Relaxed surfaces of NiZr3Te6 (P-31m)

Miller indices refer to the conventional cell with roughly a = 6.9 Å, c = 6.6 Å. A slab's termination, or an adsorbate's site, needn't be the most stable one. Unless it was free, the lattice is the bulk crystal's, which may come from another functional.

A (0001) slab with F added as an adsorbate (1 F, 4 Ni, 24 Te and 12 Zr atoms, net moment 2.2 μB), relaxed in r2SCAN with the first 21 atoms held:
41
Lattice="6.8746 0 0 0 11.9072 0 0 0 28.2026" pbc="T T F"
Ni 0.007 0 7.218
Te 2.415 0 7.695
Te 5.69 2.093 7.688
Te 5.69 9.815 7.688
Te 2.279 3.981 7.757
Te 5.713 5.954 7.758
Te 2.279 7.926 7.757
Zr 3.437 2.005 9.535
Zr 0.001 3.989 9.541
Zr 0.001 7.918 9.541
Zr 3.437 9.902 9.535
Zr 0.008 0 9.605
Zr 3.429 5.954 9.554
Te 4.573 0 11.329
Te 1.149 1.997 11.339
Te 4.587 3.969 11.344
Te 4.587 7.938 11.344
Te 1.149 9.91 11.339
Te 1.143 5.954 11.354
Ni 3.443 5.954 12.8
Ni 6.869 0 12.903
Te 2.296 0 14.355
Te 5.727 1.988 14.361
Te 2.308 3.976 14.366
Te 5.714 5.958 14.377
Te 2.307 7.925 14.373
Te 5.719 9.925 14.367
Zr 0.021 7.95 16.15
Zr 0.005 0.005 16.162
Zr 3.432 1.982 16.172
Zr 0.021 3.96 16.153
Zr 3.437 5.948 16.19
Zr 3.421 9.946 16.168
Te 1.152 1.986 17.953
Te 4.634 3.902 17.978
Te 1.075 5.968 17.977
Te 4.607 7.985 18.001
Te 1.141 9.932 17.951
Te 4.585 11.902 17.951
Ni 3.439 5.944 18.953
F 3.065 5.302 20.559

A (0001) slab (4 Ni, 24 Te and 12 Zr atoms, net moment 0.9 μB), relaxed in r2SCAN with the first 21 atoms held:
40
Lattice="6.8746 0 0 0 11.9072 0 0 0 28.2026" pbc="T T F"
Ni 0.007 0 7.218
Te 2.415 0 7.695
Te 5.69 2.093 7.688
Te 5.69 9.815 7.688
Te 2.279 3.981 7.757
Te 5.713 5.954 7.758
Te 2.279 7.926 7.757
Zr 3.437 2.005 9.535
Zr 0.001 3.989 9.541
Zr 0.001 7.918 9.541
Zr 3.437 9.902 9.535
Zr 0.008 0 9.605
Zr 3.429 5.954 9.554
Te 4.573 0 11.329
Te 1.149 1.997 11.339
Te 4.587 3.969 11.344
Te 4.587 7.938 11.344
Te 1.149 9.91 11.339
Te 1.143 5.954 11.354
Ni 3.443 5.954 12.8
Ni 6.869 0 12.903
Te 2.298 0 14.348
Te 5.728 1.985 14.358
Te 2.291 3.959 14.364
Te 5.742 5.954 14.374
Te 2.291 7.948 14.364
Te 5.728 9.922 14.359
Zr 0.014 0 16.148
Zr 3.434 5.954 16.1
Zr 3.44 1.964 16.159
Zr 0.002 3.948 16.167
Zr 0.002 7.959 16.167
Zr 3.44 9.943 16.159
Te 4.605 0 17.943
Te 1.163 1.974 17.945
Te 1.163 9.934 17.946
Te 4.625 3.861 18.015
Te 1.025 5.954 18.009
Te 4.624 8.046 18.015
Ni 3.433 5.953 18.483
